Relaxed surfaces of V5B6 (Cmmm)

Miller indices refer to the conventional cell with roughly a = 3.0 Å, b = 21.0 Å, c = 3.0 Å. A slab's termination, or an adsorbate's site, needn't be the most stable one. Unless it was free, the lattice is the bulk crystal's, which may come from another functional.

A (152) slab (48 B and 40 V atoms), relaxed in PBEsol with the first 33 atoms held:
88
Lattice="6.6342 0 0 -0.0502 11.0535 0 0 0 24.7509" pbc="T T F"
B 2.684 3.926 10.642
B 2 8.123 10.571
B 3.317 10.857 10.738
V 4.001 7.285 11.008
V 4.684 3.086 11.079
V 5.317 9.832 11.115
V 0.05 1.326 11.222
V 6.001 5.525 11.152
B 0.684 8.807 11.493
B 1.367 4.685 11.588
B 2.051 0.488 11.66
B 6.001 7.716 11.849
B 0.05 3.519 11.921
B 0.684 10.45 12.016
V 1.367 6.877 12.286
V 2.051 2.679 12.357
V 3.367 5.118 12.43
V 2.684 9.425 12.394
V 4.051 0.919 12.501
B 4.684 8.4 12.771
B 6.051 0.081 12.938
B 5.368 4.277 12.866
B 3.367 7.309 13.128
B 4.051 3.112 13.199
B 4.684 10.043 13.294
V 6.051 2.272 13.636
V 5.368 6.47 13.565
V 0.734 4.711 13.708
V 0.05 9.018 13.672
V 1.417 0.512 13.779
B 2.051 7.993 14.05
B 2.734 3.87 14.145
B 3.367 10.727 14.216
V 0.099 0.056 7.458
V 0.68 6.827 7.509
V 1.308 2.611 7.566
B 1.997 10.044 7.714
B 2.654 5.972 7.815
B 3.333 1.811 7.867
B 2.078 0.649 7.981
B 0.695 9.036 7.994
B 1.383 4.843 8.067
V 2.593 8.087 8.484
V 3.288 3.907 8.568
V 5.308 2.099 8.705
V 4.598 6.322 8.664
B 5.894 9.591 8.743
V 3.922 10.692 8.653
B -0.023 5.444 8.93
B 0.7 1.291 9.115
B 4.612 8.542 9.208
B 5.3 4.33 9.285
B 5.997 0.192 9.449
V 0.006 7.701 9.697
V 0.7 3.481 9.79
V 1.999 5.925 9.909
V 1.314 10.251 9.862
V 2.68 1.738 9.969
B 3.324 9.216 10.207
B 4.005 5.079 10.319
B 4.69 0.888 10.392
B 0.719 6.921 14.398
B 1.417 2.715 14.468
B 2.038 9.634 14.579
V 2.743 6.075 14.819
V 3.422 1.867 14.877
V 4.055 8.591 14.915
V 4.72 4.319 15.003
V 5.403 0.095 15.092
B 6.071 7.595 15.444
B 0.121 3.46 15.501
B 0.738 10.302 15.579
B 5.445 2.34 15.849
B 4.743 6.518 15.759
V 0.14 5.654 16.048
B 6.066 9.233 15.963
V 0.833 1.483 16.126
V 1.465 8.167 16.123
V 2.142 3.906 16.217
V 2.764 10.753 16.304
B 4.045 2.951 16.711
B 3.367 7.15 16.698
B 4.632 9.828 16.711
B 2.074 6.017 16.897
B 2.777 1.821 16.984
B 3.322 8.818 17.017
V 4.057 5.139 17.225
V 4.747 0.948 17.266
